Relaxed structures: amorphous Si64Zr17Ca10Al9 oxynitride with 28% N

A learned potential made each cell by melting and quenching, and DFT then relaxed it at 0 K.

A cell of the glass, with its volume free (Al3Ca4N17O43Si24Zr6), relaxed in r2SCAN+rVV10:
97
Lattice="10.6913 0 0 0 10.6913 0 0 0 10.6913" pbc="T T T"
Si 10.009 1.954 0.031
O 7.366 7.085 0.064
N 6.11 1.025 0.231
N 3.807 10.356 0.21
O 1.627 6.271 0.302
O 9.729 8.99 0.287
Si 3.516 3.531 0.748
O 1.835 3.61 0.747
O 9.588 5.789 0.692
Zr 7.631 9.076 0.672
O 3.996 5.116 0.789
Si 7.922 5.713 0.782
Si 7.365 1.43 1.155
N 10.141 2.656 1.577
O 5.753 8.834 1.694
O 8.047 0.066 1.842
Ca 10.664 7.635 1.798
Si 4.333 9.719 1.78
O 3.151 8.608 2.122
Al 1.149 2.81 2.201
N 3.91 2.895 2.243
N 7.197 5.585 2.305
N 7.484 2.568 2.361
O 8.426 8.22 2.486
N 1.832 1.215 2.775
Si 9.126 2.56 2.998
N 4.489 0.115 3.191
Si 3.453 1.516 3.217
Si 7.161 4.097 3.165
Zr 6.637 7.403 3.269
O 0.223 9.687 3.275
O 0.829 3.77 3.635
O 0.907 6.536 3.577
Zr 2.791 7.392 3.634
Si 4.097 3.905 3.674
Zr 8.825 9.943 3.697
Si 0.66 0.504 3.785
N 3.109 5.284 3.814
N 9.711 1.227 3.942
O 8.693 3.911 3.884
N 5.726 4.095 4.093
O 6.801 9.613 4.101
Si 1.449 5.11 4.217
O 4.797 7.65 4.244
Si 5.563 10.537 4.614
N 3.595 2.518 4.686
O 7.282 7.09 5.03
O 6.178 1.229 5.204
O 1.182 0.727 5.323
O 9.281 8.842 5.305
O 2.727 8.018 5.542
Si 4.392 8.115 5.8
Zr 5.664 3.001 5.916
O 1.26 5.249 5.863
Al 2.381 1.911 5.968
N 4.85 9.738 5.995
Si 8.417 7.682 6.052
O 7.229 4.197 6.212
O 9.237 6.259 6.26
Ca 9.969 1.496 6.519
O 9.745 3.825 6.737
Si 8.52 4.915 6.792
O 1.307 2.877 6.966
Si 0.598 4.309 7.031
O 4.639 7.079 6.979
O 3.24 0.977 7.051
O 4.233 3.557 7.252
Si 4.246 10.527 7.444
N 7.807 8.261 7.476
O 8.229 0.483 7.621
Ca 2.419 6.939 7.593
Si 8.47 9.62 8.116
O 0.618 5.275 8.346
O 3.316 9.4 8.257
O 8.111 5.2 8.363
O 7.015 2.7 8.523
O 10.106 9.632 8.472
N 5.302 0.494 8.564
Ca 6.059 7.215 8.699
Si 4.235 3.932 8.803
O 5.618 4.841 9.041
Al 7.067 0.978 9.055
Si 7.112 4.156 9.142
O 3.096 5.106 9.128
O 7.591 9.835 9.525
O 10.398 3.046 9.592
Si 3.141 9.093 9.881
N 4.028 2.696 10.019
N 3.851 7.57 9.985
O 1.491 9.023 10.045
Si 0.05 9.761 9.975
Si 4.684 0.992 10.09
Zr 0.334 4.8 10.335
O 0.212 0.623 10.428
O 8.437 1.57 10.508
Si 3.192 6.155 10.489
O 7.564 4.326 10.677

A cell of the glass, with its volume free (Al3Ca4N17O45Si24Zr7), relaxed in r2SCAN+rVV10:
100
Lattice="10.9916 0 0 0 10.9916 0 0 0 10.9916" pbc="T T T"
N 7.091 1.034 0.02
O 3.067 9.96 0.027
O 10.629 8.862 0.079
O 5.5 9.014 0.113
O 9.791 5.915 0.349
Ca 0.966 6.762 0.437
Si 3.916 8.665 0.467
Si 3.064 0.416 0.835
Si 5.923 1.907 1.03
Al 9.188 8.89 1.129
Al 6.266 4.546 1.189
O 4.841 5.681 1.196
N 4.629 0.866 1.268
O 7.386 5.793 1.694
Si 8.993 6.052 1.739
O 4.022 8.477 2.072
O 9.011 10.299 2.108
O 2.239 0.084 2.18
N 6.332 3.075 2.317
N 9.54 7.543 2.317
Zr 5.583 10.129 2.502
O 9.609 4.875 2.708
O 6.525 8.358 2.834
Zr 5.291 6.913 2.95
Si 8.502 10.567 3.602
N 6.905 0.088 3.683
Si 2.756 0.197 3.707
O 2.932 1.809 3.973
Si 6.474 3.526 3.99
Si 9.521 7.867 3.951
N 4.329 10.512 4.111
O 5.613 4.986 4.151
Si 9.283 4.956 4.278
O 9.411 0.612 4.461
N 4.044 7.255 4.502
O 8.585 9.107 4.458
O 8.002 4.017 4.627
O 10.944 8.258 4.614
O 8.904 6.516 4.688
N 1.816 10.248 4.699
O 6.11 2.397 5.094
O 10.656 4.588 5.066
Zr 3.459 9.009 5.436
Zr 5.967 0.379 5.486
Si 2.989 2.276 5.511
Si 0.644 9.429 5.556
Zr 4.15 5.648 5.719
O 3.618 3.697 5.796
O 2.091 5.852 5.804
O 5.969 9.223 5.99
Si 9.445 0.603 6.107
O 1.509 2 6.067
Si 0.654 5.309 6.149
O 3.93 1.144 6.304
O 10.442 10.241 6.383
O 1.631 8.626 6.568
O 7.939 0.117 6.676
N 9.856 2.084 6.74
O 10.681 6.431 6.833
Ca 8.42 8.371 6.814
Si 0.408 2.44 7.166
N 5.189 6.792 7.212
Ca 8.302 3.852 7.272
O 0.845 4.114 7.306
Si 5.495 8.513 7.393
O 3.994 9.112 7.456
O 7.78 6.242 7.64
O 5.567 0.479 7.931
Si 4.077 1.107 7.971
O 6.029 4.383 8.242
Si 6.311 6.034 8.253
O 2.873 0.15 8.511
Si 10.613 6.476 8.454
O 10.091 8.06 8.644
N 6.65 8.948 8.606
N 0.911 2.098 8.737
O 7.726 2.197 8.744
N 3.89 2.56 8.747
Ca 2.309 8.553 8.704
O 9.835 5.097 8.873
Zr 7.313 0.125 8.962
O 1.094 6.436 9.133
Zr 1.972 3.939 9.229
Si 4.964 3.681 9.339
O 0.73 10.266 9.256
O 9.141 10.405 9.273
Si 1.575 0.709 9.352
Si 10.349 9.423 9.58
N 3.808 4.838 9.788
N 5.99 6.587 9.904
Si 6.613 8.193 10.159
Si 7.603 2.518 10.327
Al 10.095 4.427 10.486
Si 4.415 6.159 10.602
N 6.039 3.346 10.73
N 3.26 7.371 10.676
O 2.086 1.239 10.824
O 0.839 4.272 10.785
O 8.84 3.339 10.897
O 7.969 8.403 10.974

A cell of the glass, with its volume free (Al4Ca4N18O45Si25Zr6), relaxed in r2SCAN+rVV10:
102
Lattice="11.0505 0 0 0 11.0505 0 0 0 11.0505" pbc="T T T"
O 6.891 8.635 0.031
Zr 8.729 10.096 0.218
Si 4.779 2.542 0.329
N 6.486 2.806 0.311
Al 10.652 4.224 0.258
Ca 0.583 7.929 0.314
N 8.765 4.471 0.425
O 4.621 6.393 0.391
Si 6.715 1.092 0.623
O 0.584 1.327 0.749
O 3.908 3.828 0.788
Si 3.783 10.771 0.781
N 4.966 0.958 1.007
Si 7.375 4.014 1.178
O 8.817 7.158 1.159
O 4.443 9.373 1.153
O 2.114 6.052 1.332
Zr 5.5 7.805 1.396
N 10.601 10.002 1.36
O 8.064 0.724 1.504
O 6.449 5.285 1.604
O 2.409 10.77 1.641
Si 0.804 0.061 1.787
N 0.211 4.238 2.246
Zr 4.581 5.119 2.319
O 8.369 9.309 2.411
O 7.776 3.417 2.632
Si 1.406 5.405 2.579
Si 8.383 7.711 2.609
O 4.294 7.038 2.974
O 5.099 3.208 3.092
O 6.83 7.495 3.119
Zr 9.428 10.934 3.159
N 0.438 0.475 3.373
O 2.704 4.634 3.437
Si 10.924 3.524 3.736
O 0.986 6.567 3.674
Si 8.012 2.466 3.849
O 9.153 6.926 3.772
O 9.674 2.48 3.943
N 7.608 0.869 4.084
O 5.494 5.246 4.507
Si 5.456 3.619 4.584
Al 10.558 6.421 4.66
N 1.202 2.886 4.81
Ca 3.093 7.198 4.841
Al 1.194 0.968 4.924
Si 2.583 3.883 4.91
O 10.531 4.656 4.937
N 9.598 10.135 5.023
Zr 6.766 6.88 5.177
N 7.004 3.043 5.265
O 4.031 3.278 5.447
O 2.751 0.302 5.502
Si 7.018 1.145 5.652
O 5.394 1.088 5.877
O 2.43 5.206 5.851
O 10.538 7.592 5.931
Si 9.46 8.771 6.001
O 7.93 8.248 6.058
O 7.722 5.478 6.158
O 5.083 7.407 6.242
Si 9.549 0.199 6.339
O 10.874 1.231 6.254
Si 4.091 0.241 6.402
Al 10.888 3.267 6.365
Si 7.765 3.946 6.662
O 4.811 9.871 6.655
N 8.087 0.806 6.88
O 9.244 3.39 6.928
O 9.9 9.85 7.317
Si 2.096 5.256 7.505
O 1.609 6.824 7.514
Si 4.929 8.477 7.498
N 0.925 4.004 7.655
O 3.73 0.975 7.821
Ca 4.71 3.251 7.849
O 6.854 3.544 7.913
O 3.47 8.445 8.18
N 3.4 4.983 8.514
O 6.196 8.294 8.515
Si 1.961 7.964 8.664
Ca 8.302 2.008 9.023
Si 10.302 9.653 8.954
N 0.76 9.012 9.074
Si 0.864 3.28 9.186
Si 3.08 1.087 9.32
N 1.508 1.65 9.264
N 8.926 8.835 9.549
Si 7.42 8.077 9.611
N 10.056 0.093 9.769
O 7.779 6.485 9.848
O 4.127 2.273 9.87
N 10.423 2.844 9.935
O 2.264 7.196 10.066
Si 0.081 1.295 10.249
O 3.32 10.845 10.248
O 7.178 0.32 10.323
O 1.366 4.23 10.452
Zr 3.083 5.431 10.463
O 10.511 6.022 10.684
Si 8.901 6.053 10.971

A cell of the glass, with its volume free (Al4Ca3N18O46Si25Zr7), relaxed in r2SCAN+rVV10:
103
Lattice="11.1324 0 0 0 11.1324 0 0 0 11.1324" pbc="T T T"
O 7.63 4.23 0.107
O 9.784 2.9 0.386
Si 6.732 0.273 0.582
Si 0.017 2.043 0.657
O 10.895 0.45 0.972
Al 10.751 7.803 0.993
Si 2.684 8.556 1.076
N 3.106 1.599 1.155
Si 1.72 5.852 1.198
O 1.077 9.02 1.245
O 7.983 0.805 1.377
O 2.551 4.471 1.48
O 3.539 9.862 1.528
O 5.495 0.422 1.555
Zr 8.679 4.46 1.701
N 0.023 6.018 1.675
O 8.183 6.397 1.717
O 2.692 7.081 1.776
O 0.693 2.733 1.932
Si 3.919 0.261 1.972
Si 2.312 2.952 1.96
N 9.68 8.723 2.165
Zr 11.011 10.32 2.607
Si 8.622 7.546 2.789
N 7.846 3.335 3.185
Si 10.921 5.917 3.394
Zr 7.805 1.052 3.45
O 2.678 2.806 3.502
O 7.295 8.119 3.539
N 3.799 0.36 3.625
O 1.125 0.447 3.767
O 9.508 6.598 3.842
O 9.428 11.04 3.812
O 1.092 6.668 3.923
O 10.884 4.394 3.966
O 6.659 10.659 3.966
Si 2.493 1.317 4.121
O 2.509 8.879 4.096
O 11.094 9.019 4.526
Si 6.722 9.173 4.641
Si 1.285 8.04 4.741
Si 7.33 3.559 4.795
O 5.786 4.083 4.953
Al 9.694 9.861 5.175
Zr 3.698 10.062 5.161
O 7.537 1.99 5.315
Si 0.179 3.97 5.522
N 5.308 8.801 5.458
O 8.083 9.283 5.696
N 2.663 1.483 5.768
O 10.952 2.408 5.835
N 1.873 4.257 5.789
O 8.164 4.477 5.902
N 3.929 6.057 6.013
Si 4.953 4.751 6.199
N 1.508 7.399 6.272
O 10.315 10.871 6.367
O 10.646 5.046 6.524
Si 2.313 5.832 6.496
Si 2.674 2.974 6.573
Zr 0.97 0.564 6.671
N 2.252 10.067 6.717
O 8.295 7.161 6.764
Ca 9.13 1.53 6.914
Al 4.999 7.514 6.864
Si 7.843 5.671 6.968
N 4.244 3.417 7.141
N 6.105 5.632 7.174
Si 2.04 8.537 7.434
Si 7.837 8.789 7.411
O 7.577 10.561 7.684
O 1.785 2.404 7.889
O 6.338 8.346 7.919
N 3.55 8.013 8.051
O 5.583 1.11 8.185
Al 0.115 5.177 8.18
N 1.948 5.541 8.158
O 9.243 8.847 8.28
O 11.105 0.866 8.526
Si 4.895 2.569 8.485
O 0.782 8.683 8.553
O 7.933 5.177 8.651
Si 6.975 0.407 8.798
N 10.495 3.563 8.836
Si 6.214 5.144 8.826
O 10.335 6.447 8.885
O 8.084 1.621 8.995
Si 0.52 2.367 8.95
O 6.139 3.511 9.012
Si 10.431 8.008 8.993
Ca 4.482 9.685 9.407
Zr 3.156 6.501 9.492
O 3.855 2.431 9.726
O 5.129 5.87 9.725
Zr 8.655 3.391 9.759
O 2.816 0.008 10.03
Ca 0.654 10.401 10.189
N 6.513 10.82 10.242
N 1.174 2.148 10.507
Si 2.804 1.513 10.583
O 10.425 8.451 10.551
O 3.142 8.329 10.68
O 1.63 6.08 10.754

A cell of the glass, with its volume free (Al3Ca4N17O45Si24Zr7), relaxed in r2SCAN+rVV10:
100
Lattice="11.0353 0 0 0 11.0353 0 0 0 11.0353" pbc="T T T"
O 4.178 9.953 0.023
N 3.126 4.415 0.079
O 1.622 9.625 0.14
O 7.015 2.238 0.428
Zr 5.223 1.085 0.566
N 3.327 7.354 0.631
N 10.037 1.912 0.689
N 6.035 5.019 0.719
O 1.011 6.032 0.666
Si 2.978 9.032 0.753
Si 4.439 4.453 1.186
Si 6.73 3.559 1.47
O 9.537 5.973 1.63
N 5.128 2.992 1.827
Ca 8.449 8.017 2.251
O 3.822 5.285 2.444
N 3.062 9.234 2.406
O 8.563 0.087 2.469
O 4.572 0.514 2.546
N 8.054 3.628 2.456
O 5.931 8.174 2.467
Zr 9.515 1.922 2.706
O 2.515 2.496 2.724
Zr 4.029 7.323 2.652
Si 9.076 4.945 2.809
Ca 1.495 4.613 2.985
Al 4.195 2.19 3.15
O 10.355 4.134 3.379
Si 3.639 10.435 3.417
O 0.226 1.407 3.469
O 8.194 6.103 3.774
Si 1.709 1.71 3.936
Si 6.048 8.726 4.007
O 10.094 9.684 4.02
Si 8.66 10.562 4.003
N 2.649 0.36 4.413
N 2.88 6.886 4.431
N 7.514 9.349 4.36
O 4.69 9.582 4.393
O 10.96 7.363 4.612
O 4.621 2.787 4.67
O 8.842 0.912 4.825
N 5.7 7.157 4.852
O 1.746 2.974 5.027
O 6.597 4.52 5.025
Si 7.07 6.051 4.968
Si 1.445 7.303 5.244
Si 10.653 8.909 5.354
Si 5.253 3.854 5.634
Si 4.139 6.712 5.631
N 1.332 8.916 5.887
O 4.274 5.116 6.015
O 7.705 6.48 6.426
Zr 2.458 10.629 6.485
O 1.382 6.325 6.578
Ca 7.244 8.982 6.717
N 9.662 9.287 6.657
O 4.291 0.226 6.908
O 3.812 7.635 6.93
Ca 9.187 0.738 7.028
O 1.267 1.054 6.988
Zr 1.741 2.972 7.003
O 5.613 3.077 6.991
O 7.015 0.135 7.178
O 10.994 3.603 7.302
O 8.557 4.292 7.771
Si 5.585 0.192 7.869
Si 8.215 5.863 7.858
Zr 1.993 7.59 7.984
Al 9.773 8.413 8.229
O 9.556 6.651 8.274
Si 4.951 2.922 8.445
N 3.27 3.125 8.509
Si 9.927 3.725 8.509
O 2.142 9.72 8.511
O 5.41 9.795 8.689
O 8.092 8.766 8.819
O 5.438 1.422 8.97
N 7.102 6.228 9.132
N 9.586 2.183 9.153
O 5.716 3.941 9.409
O 2.334 6.266 9.361
N 0.173 8.257 9.37
O 10.59 4.702 9.632
O 0.101 0.069 9.727
Si 0.965 9.727 9.702
Si 7.517 7.71 9.903
O 1.183 2.495 10.042
Si 2.735 2.986 10.147
Si 6.728 4.923 10.183
Si 10.845 1.603 10.258
Si 5.587 9.618 10.289
O 8.182 4.273 10.538
O 6.13 8.152 10.61
Al 8.619 2.568 10.732
Zr 10.331 6.33 10.674
O 3.559 1.789 10.871
O 6.528 10.759 10.911
Si 2.479 6.049 10.955
O 8.673 7.595 11.022

A cell of the glass, with its volume free (Al4Ca4N18O45Si25Zr6), relaxed in r2SCAN+rVV10:
102
Lattice="11.0203 0 0 0 11.0203 0 0 0 11.0203" pbc="T T T"
Al 4.003 5.871 0.02
O 3.517 0.512 0.195
O 6.995 3.9 0.162
O 9.745 8.916 0.336
O 3.268 9.018 0.325
O 7.394 7.637 0.428
O 1.02 10.328 0.409
O 0.925 7.647 0.737
Si 0.189 9.03 1.001
O 7.436 0.473 1.089
N 5.038 2.299 1.143
N 2.113 2.671 1.164
Si 0.597 3.269 1.233
Si 5.868 3.752 1.334
N 0.387 5.018 1.305
O 4.857 5.02 1.283
Si 3.435 1.783 1.439
O 3.223 6.771 1.655
Si 3.69 8.355 1.725
Al 1.398 6.428 1.894
Si 6.905 7.998 1.92
N 5.315 8.529 2.088
Si 7.958 10.82 2.439
O 7.927 9.198 2.453
O 6.738 4.042 2.629
O 10.943 9.1 2.576
O 10.883 2.522 2.669
O 9.385 0.356 2.899
O 3.609 0.99 2.901
O 7.224 6.812 2.937
O 3.048 8.987 3.118
Ca 9.512 7.151 3.319
Ca 5.119 6.062 3.443
Si 10.689 1.081 3.526
O 6.805 0.096 3.637
N 0.973 6.86 3.67
O 0.857 0.037 3.901
Si 7.521 4.212 4.028
Zr 5.113 9.487 4.023
N 9.003 5.011 4.155
Zr 1.137 9.015 4.189
O 7.964 2.582 4.285
Si 3.876 1.202 4.512
Zr 10.379 3.711 4.739
Si 6.991 1.352 4.77
N 5.398 1.967 4.857
O 10.412 1.688 5.024
O 5.587 7.981 5.002
O 10.18 8.615 5.026
N 1.294 4.336 5.121
N 6.257 4.742 5.06
Si 1.387 6.005 5.066
O 4.004 10.702 5.112
O 2.604 1.877 5.227
O 2.942 6.648 5.35
O 7.795 0.516 5.906
Si 5.556 3.401 5.853
Ca 0.981 0.608 6.283
Al 2.403 3.321 6.251
Ca 7.008 6.671 6.253
O 0.325 6.434 6.37
N 1.353 9.282 6.537
O 6.898 2.879 6.732
N 4.152 3.535 6.724
Si 3.518 6.685 6.875
Zr 10.422 8.607 6.91
N 9.649 4.185 6.97
O 9.926 10.551 7.197
Si 8.6 0.472 7.336
Si 10.239 5.711 7.427
N 5.081 6.184 7.432
O 9.166 6.92 7.393
O 1.332 2.552 7.549
Si 8.227 3.322 7.528
N 2.568 5.532 7.745
N 3.62 8.184 7.74
N 9.09 1.939 8.017
Si 2.157 8.94 8.01
Al 4.207 4.672 8.075
O 6.3 8.374 8.095
O 7.544 10.724 8.278
Si 4.998 7.505 8.55
Zr 10.808 3.035 8.654
O 7.568 4.27 8.707
O 1.159 7.758 8.731
N 0.057 5.323 8.975
Si 1.624 6.133 8.995
Si 7.088 9.417 9.059
O 2.322 10.169 9.122
O 8.458 8.54 9.318
O 6.28 2.038 9.477
O 4.94 4.342 9.622
Si 6.428 3.643 9.705
O 4.857 7.079 10.085
O 6.074 9.906 10.204
O 2.396 5.757 10.355
N 10.627 3.297 10.729
Si 8.815 7.769 10.703
Si 10.575 5.057 10.801
O 9.457 6.279 10.77
Si 2.505 10.301 10.751
Zr 5.867 0.785 10.923
